Relaxed surfaces of FeCo4Al (C2/m)

Miller indices refer to the conventional cell with roughly a = 9.0 Å, b = 2.9 Å, c = 5.6 Å, beta = 108.2°. A slab's termination, or an adsorbate's site, needn't be the most stable one. Unless it was free, the lattice is the bulk crystal's, which may come from another functional.

A (310) slab (6 Al, 24 Co and 6 Fe atoms, net moment 58.7 μB), relaxed in r2SCAN:
36
Lattice="5.6341 0 0 1.3997 6.0407 0 0 0 24.2643" pbc="T T F"
Al 4.206 4.073 6.969
Co 1.375 0.101 7.147
Co 4.253 0.086 7.135
Fe 1.419 4.063 7.115
Co 2.816 1.999 7.235
Co 5.641 2.015 7.205
Al 2.82 0.001 9.11
Fe 5.634 0.016 9.099
Co 1.377 2.036 9.114
Co 4.251 2.057 9.111
Co 2.783 4.011 9.117
Co 5.672 4.014 9.089
Co 4.266 0.007 11.138
Al 2.813 2.035 11.15
Fe 5.638 2.032 11.146
Co 1.367 4.063 11.087
Co 4.253 4.074 11.072
Co 2.785 6.032 11.154
Co 2.849 0.07 13.111
Co 5.602 0.054 13.126
Al 2.821 4.067 13.115
Fe 5.631 4.069 13.118
Co 1.381 2.028 13.192
Co 4.267 2.039 13.177
Co 2.851 2.091 15.148
Fe 4.234 0.045 15.165
Al 1.415 0.06 15.154
Co 5.596 2.087 15.175
Co 1.383 4.044 15.154
Co 4.257 4.066 15.151
Co 2.818 4.102 17.029
Fe 4.215 2.038 17.15
Co 5.627 4.086 17.059
Co 4.259 6 17.117
Co 7.015 6.015 17.129
Al 1.428 2.028 17.295

A (20-1) slab (3 Al, 12 Co and 3 Fe atoms, net moment 29.5 μB), relaxed in r2SCAN with the first 6 atoms held:
18
Lattice="2.8619 0 0 1.431 5.9992 0 0 0 24.176" pbc="T T F"
Fe 0 0 11.109
Co 1.431 2.009 11.061
Co 2.862 3.991 11.157
Al 2.862 1.988 13.105
Co 1.431 4.03 13.115
Co 2.862 5.945 13.094
Fe 1.431 2.049 7.139
Co 2.862 4.088 7.124
Co 2.862 0.026 7.219
Co 1.431 0.062 9.115
Co 2.862 1.985 9.085
Al 1.431 4.022 9.119
Co 1.431 5.97 15.043
Co 1.431 1.942 15.132
Fe 2.862 3.962 15.122
Co 2.862 1.974 17.016
Co 1.431 3.859 17.06
Al 2.862 5.922 17.138

A (11-2) slab (6 Al, 24 Co and 6 Fe atoms, net moment 58.9 μB), relaxed in r2SCAN:
36
Lattice="4.6976 0 0 1.2753 7.2659 0 0 0 24.2312" pbc="T T F"
Al 2.987 3.615 6.978
Fe 1.281 7.241 7.11
Co 2.558 1.147 7.178
Co 0.496 2.395 7.189
Co 5.458 4.807 7.161
Co 3.453 6.083 7.156
Co 1.27 0.648 9.072
Fe 3.823 1.843 9.1
Co 1.684 3.017 9.13
Co 4.285 4.257 9.125
Al 2.117 5.457 9.105
Co 4.641 6.68 9.088
Al 4.673 0.054 11.117
Co 2.485 1.258 11.091
Co 5.099 2.505 11.082
Fe 2.951 3.68 11.12
Co 5.506 4.861 11.132
Co 3.428 6.104 11.13
Co 1.276 0.695 13.14
Al 3.786 1.899 13.114
Co 1.608 3.116 13.101
Co 4.227 4.359 13.1
Fe 2.085 5.539 13.111
Co 4.635 6.714 13.149
Fe 4.636 0.111 15.131
Co 5.093 2.54 15.143
Al 2.919 3.763 15.126
Co 5.449 4.962 15.107
Co 3.352 6.203 15.101
Co 2.491 1.306 15.159
Co 4.54 6.825 17.042
Co 1.203 0.807 17.054
Fe 3.756 1.979 17.121
Co 1.583 3.137 17.075
Co 4.276 4.413 17.071
Al 2.049 5.605 17.254
